Relaxed structures: Fm-3m NbN(100) on Ibam SiS2(010)

13 cells of NbN(100) on 4 of SiS2(010), with [05-1] along [001]; the film is strained by −0.6% and −1.6% in the plane and +0.7% along its normal. The learned potential PET-MAD placed the film on the substrate, for up to three pairs of terminations. DFT then relaxed up to 6 Å on each side of the interface, with the rest of the substrate held and the rest of the film rigid, and the same atoms of each slab alone.

The interface (78 N, 78 Nb, 64 S and 32 Si atoms), relaxed in r2SCAN+rVV10:
252
Lattice="11.0491 0 0 0 11.1591 0 0 0 44.8" pbc="T T F"
S 2.76 1.646 7.071
S 8.285 1.646 7.071
S 5.522 3.941 7.075
S 11.046 3.941 7.075
S 2.76 7.226 7.071
S 8.285 7.226 7.071
S 5.522 9.521 7.075
S 11.046 9.521 7.075
Si 1.379 2.792 8.225
Si 4.141 2.793 8.225
Si 6.903 2.792 8.225
Si 9.665 2.793 8.225
Si 1.379 8.371 8.225
Si 4.141 8.373 8.225
Si 6.903 8.371 8.225
Si 9.665 8.373 8.225
S 5.522 1.631 9.361
S 11.047 1.631 9.361
S 2.759 3.947 9.367
S 8.284 3.947 9.367
S 5.522 7.211 9.361
S 11.047 7.211 9.361
S 2.759 9.527 9.367
S 8.284 9.527 9.367
S 2.762 1.167 11.935
S 8.287 1.167 11.935
S 0 4.412 11.935
S 5.524 4.412 11.935
S 2.762 6.747 11.935
S 8.287 6.747 11.935
S 0 9.992 11.935
S 5.524 9.992 11.935
Si 1.381 0 13.063
Si 4.143 0 13.063
Si 6.906 0 13.063
Si 9.668 0 13.063
Si 1.381 5.58 13.063
Si 4.143 5.58 13.063
Si 6.906 5.58 13.063
Si 9.668 5.58 13.063
S 0 1.167 14.191
S 5.524 1.167 14.191
S 2.762 4.412 14.191
S 8.287 4.412 14.191
S 0 6.747 14.191
S 5.524 6.747 14.191
S 2.762 9.992 14.191
S 8.287 9.992 14.191
S 2.762 1.623 16.682
S 8.287 1.623 16.682
S 0 3.957 16.682
S 5.524 3.957 16.682
S 2.762 7.202 16.682
S 8.287 7.202 16.682
S 0 9.537 16.682
S 5.524 9.537 16.682
Si 1.381 2.79 17.81
Si 4.143 2.79 17.81
Si 6.906 2.79 17.81
Si 9.668 2.79 17.81
Si 1.381 8.369 17.81
Si 4.143 8.369 17.81
Si 6.906 8.369 17.81
Si 9.668 8.369 17.81
S 0 1.623 18.938
S 5.524 1.623 18.938
S 2.762 3.957 18.938
S 8.287 3.957 18.938
S 0 7.202 18.938
S 5.524 7.202 18.938
S 2.762 9.537 18.938
S 8.287 9.537 18.938
S 8.461 1.002 21.29
S 10.891 4.561 21.276
S 3.216 1.359 21.524
S 5.111 4.227 21.505
S 7.872 6.525 21.504
S 0.437 10.227 21.503
S 2.638 6.811 21.862
S 5.684 9.926 21.922
Si 9.981 0.169 22.513
Si 9.385 5.423 22.5
Si 1.679 0.392 22.634
Si 6.637 5.193 22.631
Si 7.232 0 22.721
Si 1.084 5.591 22.674
Si 3.858 5.344 22.84
Si 4.458 0.245 22.878
S 0.142 1.618 23.519
S 8.179 3.974 23.519
S 6.036 1.399 23.834
S 2.281 4.203 23.798
S 10.591 6.653 23.766
S 8.79 10.108 23.81
S 5.41 6.268 24.041
S 2.887 10.471 24.051
N 10.535 4.115 26.198
N 8.818 1.486 26.268
N 2.002 2.281 26.332
N 9.669 8.348 26.268
N 4.603 0.683 26.395
N 6.254 3.272 26.449
N 3.693 4.888 26.427
N 7.971 5.79 26.365
N 1.217 6.671 26.363
N 7.052 10.054 26.352
Nb 10.907 1.972 26.534
Nb 8.438 3.672 26.549
N 5.43 7.612 26.52
N 2.838 9.124 26.516
N 0.301 10.969 26.464
Nb 2.527 0.124 26.622
Nb 6.705 1.103 26.592
Nb 1.597 4.47 26.569
Nb 5.762 5.455 26.632
Nb 10.161 6.23 26.552
Nb 7.62 7.912 26.631
Nb 9.172 10.466 26.572
Nb 4.096 2.761 26.66
Nb 3.304 7.029 26.7
Nb 0.654 8.828 26.673
Nb 4.959 9.714 26.675
Nb 8.722 1.52 28.529
Nb 1.952 2.443 28.544
Nb 10.56 4.07 28.522
Nb 4.505 0.598 28.635
Nb 6.354 3.099 28.615
Nb 7.854 5.863 28.566
Nb 1.137 6.527 28.596
Nb 9.666 8.4 28.568
Nb 7.146 10.169 28.586
Nb 0.412 10.849 28.641
N 10.897 1.874 28.673
N 8.424 3.711 28.711
Nb 3.746 4.987 28.666
N 10.023 6.221 28.733
Nb 5.482 7.378 28.709
Nb 2.783 9.346 28.696
N 2.415 0.344 28.842
N 6.613 1.029 28.839
N 4.145 2.792 28.773
N 1.632 4.498 28.808
N 5.847 5.206 28.842
N 3.275 7.151 28.791
N 7.541 8.033 28.767
N 0.741 8.673 28.819
N 4.995 9.595 28.757
N 9.293 10.555 28.785
N 8.818 1.614 30.8
N 1.919 2.36 30.816
N 10.531 4.077 30.83
N 7.993 5.816 30.805
N 4.616 0.654 30.914
N 6.231 3.141 30.928
N 3.757 5.022 30.929
N 1.125 6.531 30.877
N 5.369 7.487 30.938
N 9.679 8.414 30.883
N 2.875 9.37 30.915
N 7.098 9.994 30.855
N 0.317 10.905 30.938
Nb 2.448 0.354 31.122
Nb 6.814 0.982 31.115
Nb 10.873 1.913 31.117
Nb 4.044 2.811 31.095
Nb 8.362 3.742 31.109
Nb 1.674 4.423 31.12
Nb 5.919 5.332 31.109
Nb 10.061 6.238 31.11
Nb 3.172 7.204 31.096
Nb 7.556 7.887 31.101
Nb 0.832 8.691 31.087
Nb 4.989 9.653 31.127
Nb 9.172 10.619 31.095
N 2.435 0.167 33.211
Nb 4.56 0.597 33.21
N 6.684 1.025 33.211
Nb 8.81 1.456 33.21
N 10.934 1.884 33.211
Nb 2.01 2.314 33.21
N 4.134 2.742 33.211
Nb 6.26 3.172 33.21
N 8.384 3.6 33.211
Nb 10.51 4.031 33.21
N 1.585 4.459 33.211
Nb 3.71 4.889 33.21
N 5.834 5.317 33.211
Nb 7.96 5.747 33.21
N 10.084 6.176 33.211
Nb 1.161 6.606 33.21
N 3.285 7.034 33.211
Nb 5.41 7.464 33.21
N 7.534 7.892 33.211
Nb 9.66 8.323 33.21
N 0.735 8.751 33.211
Nb 2.86 9.181 33.21
N 4.984 9.609 33.211
Nb 7.11 10.039 33.21
N 9.234 10.467 33.211
Nb 0.311 10.898 33.21
N 4.565 0.6 35.38
N 8.814 1.458 35.38
N 2.015 2.317 35.38
N 6.265 3.175 35.38
N 10.514 4.033 35.38
N 3.715 4.892 35.38
N 7.964 5.75 35.38
N 1.165 6.609 35.38
N 5.415 7.467 35.38
N 9.664 8.325 35.38
N 2.865 9.184 35.38
N 7.114 10.042 35.38
N 0.315 10.901 35.38
Nb 2.441 0.172 35.584
Nb 6.69 1.031 35.584
Nb 10.94 1.889 35.584
Nb 4.141 2.748 35.584
Nb 8.39 3.606 35.584
Nb 1.591 4.464 35.584
Nb 5.84 5.323 35.584
Nb 10.09 6.181 35.584
Nb 3.291 7.04 35.584
Nb 7.54 7.898 35.584
Nb 0.741 8.756 35.584
Nb 4.99 9.615 35.584
Nb 9.24 10.473 35.584
Nb 4.566 0.598 37.51
Nb 8.815 1.457 37.51
Nb 2.016 2.315 37.51
Nb 6.265 3.174 37.51
Nb 10.515 4.032 37.51
Nb 3.716 4.89 37.51
Nb 7.965 5.749 37.51
Nb 1.166 6.607 37.51
Nb 5.415 7.465 37.51
Nb 9.665 8.324 37.51
Nb 2.866 9.182 37.51
Nb 7.115 10.041 37.51
Nb 0.316 10.899 37.51
N 2.441 0.169 37.795
N 6.691 1.027 37.795
N 10.94 1.886 37.795
N 4.141 2.744 37.795
N 8.391 3.603 37.795
N 1.591 4.461 37.795
N 5.841 5.319 37.795
N 10.091 6.178 37.795
N 3.291 7.036 37.795
N 7.541 7.895 37.795
N 0.741 8.753 37.795
N 4.991 9.611 37.795
N 9.241 10.47 37.795

The strained slab of Fm-3m NbN(100) alone (78 N and 78 Nb atoms), relaxed in r2SCAN+rVV10:
156
Lattice="11.0491 0 0 0 11.1591 0 0 0 25.6" pbc="T T F"
N 1.973 2.263 6.929
N 7.928 5.737 6.944
N 7.067 9.956 6.942
N 4.535 0.565 6.983
N 10.465 3.978 6.962
N 8.756 1.445 7.139
N 1.138 6.524 7.063
N 5.366 7.406 7.053
N 9.632 8.29 7.072
N 2.814 9.17 7.054
N 6.237 3.089 7.155
N 3.675 4.865 7.162
N 0.269 10.829 7.161
Nb 1.518 4.357 7.349
Nb 7.493 7.847 7.338
Nb 2.431 0.17 7.351
Nb 6.636 0.901 7.378
Nb 10.946 1.861 7.38
Nb 4.041 2.686 7.386
Nb 8.366 3.632 7.369
Nb 5.873 5.265 7.411
Nb 10.021 6.11 7.356
Nb 3.245 7.034 7.409
Nb 0.713 8.664 7.417
Nb 4.978 9.586 7.358
Nb 9.118 10.429 7.405
Nb 4.508 0.498 9.298
Nb 1.977 2.263 9.313
Nb 10.469 4.001 9.282
Nb 7.93 5.669 9.321
Nb 5.284 7.504 9.337
Nb 9.696 8.162 9.349
Nb 7.073 10.019 9.32
Nb 8.862 1.31 9.401
Nb 6.127 3.214 9.399
N 1.574 4.444 9.449
Nb 3.783 4.714 9.397
Nb 1.061 6.636 9.37
N 7.491 7.84 9.434
Nb 2.879 9.05 9.378
Nb 0.154 10.962 9.379
N 2.356 0.078 9.453
N 6.651 1.03 9.479
N 10.924 1.929 9.541
N 4.075 2.58 9.54
N 8.332 3.492 9.473
N 5.817 5.39 9.546
N 10.034 6.063 9.518
N 3.219 6.86 9.524
N 0.715 8.822 9.532
N 4.967 9.6 9.523
N 9.178 10.287 9.535
N 4.433 0.497 11.545
N 10.498 4.04 11.51
N 1.989 2.258 11.606
N 6.28 3.21 11.642
N 3.663 4.707 11.628
N 7.909 5.679 11.602
N 1.139 6.617 11.615
N 5.356 7.528 11.566
N 9.59 8.17 11.592
N 2.833 9.071 11.638
N 7.118 10.005 11.585
N 0.25 10.981 11.609
N 8.737 1.322 11.655
Nb 2.329 0.058 11.829
Nb 6.55 1.003 11.808
Nb 10.836 1.978 11.835
Nb 4.215 2.578 11.817
Nb 8.424 3.516 11.815
Nb 1.531 4.441 11.827
Nb 5.719 5.394 11.815
Nb 10.081 6.084 11.835
Nb 3.317 6.87 11.807
Nb 7.45 7.83 11.839
Nb 0.637 8.813 11.806
Nb 4.982 9.65 11.841
Nb 9.3 10.301 11.803
N 2.4 0.066 13.924
Nb 4.525 0.496 13.923
N 6.649 0.924 13.924
Nb 8.775 1.354 13.923
N 10.899 1.782 13.924
Nb 1.976 2.213 13.923
N 4.099 2.641 13.924
Nb 6.225 3.071 13.923
N 8.349 3.499 13.924
Nb 10.475 3.929 13.923
N 1.55 4.358 13.924
Nb 3.675 4.788 13.923
N 5.799 5.216 13.924
Nb 7.925 5.646 13.923
N 10.049 6.074 13.924
Nb 1.125 6.505 13.923
N 3.249 6.933 13.924
Nb 5.375 7.363 13.923
N 7.499 7.791 13.924
Nb 9.625 8.221 13.923
N 0.7 8.649 13.924
Nb 2.825 9.08 13.923
N 4.949 9.508 13.924
Nb 7.075 9.938 13.923
N 9.199 10.366 13.924
Nb 0.276 10.797 13.923
N 4.53 0.499 16.093
N 8.779 1.357 16.093
N 1.98 2.216 16.093
N 6.23 3.074 16.093
N 10.479 3.932 16.093
N 3.68 4.791 16.093
N 7.929 5.649 16.093
N 1.13 6.507 16.093
N 5.38 7.366 16.093
N 9.629 8.224 16.093
N 2.83 9.083 16.093
N 7.08 9.941 16.093
N 0.28 10.799 16.093
Nb 2.406 0.071 16.297
Nb 6.655 0.93 16.297
Nb 10.905 1.788 16.297
Nb 4.106 2.646 16.297
Nb 8.355 3.505 16.297
Nb 1.556 4.363 16.297
Nb 5.805 5.222 16.297
Nb 10.055 6.08 16.297
Nb 3.256 6.938 16.297
Nb 7.505 7.797 16.297
Nb 0.706 8.655 16.297
Nb 4.955 9.514 16.297
Nb 9.205 10.372 16.297
Nb 4.53 0.497 18.223
Nb 8.78 1.355 18.223
Nb 1.981 2.214 18.223
Nb 6.23 3.072 18.223
Nb 10.48 3.931 18.223
Nb 3.681 4.789 18.223
Nb 7.93 5.648 18.223
Nb 1.131 6.506 18.223
Nb 5.38 7.364 18.223
Nb 9.63 8.223 18.223
Nb 2.831 9.081 18.223
Nb 7.08 9.939 18.223
Nb 0.281 10.798 18.223
N 2.406 0.068 18.509
N 6.656 0.926 18.509
N 10.905 1.785 18.509
N 4.106 2.643 18.509
N 8.356 3.501 18.509
N 1.556 4.36 18.509
N 5.806 5.218 18.509
N 10.056 6.077 18.509
N 3.256 6.935 18.509
N 7.506 7.793 18.509
N 0.706 8.652 18.509
N 4.956 9.51 18.509
N 9.206 10.368 18.509
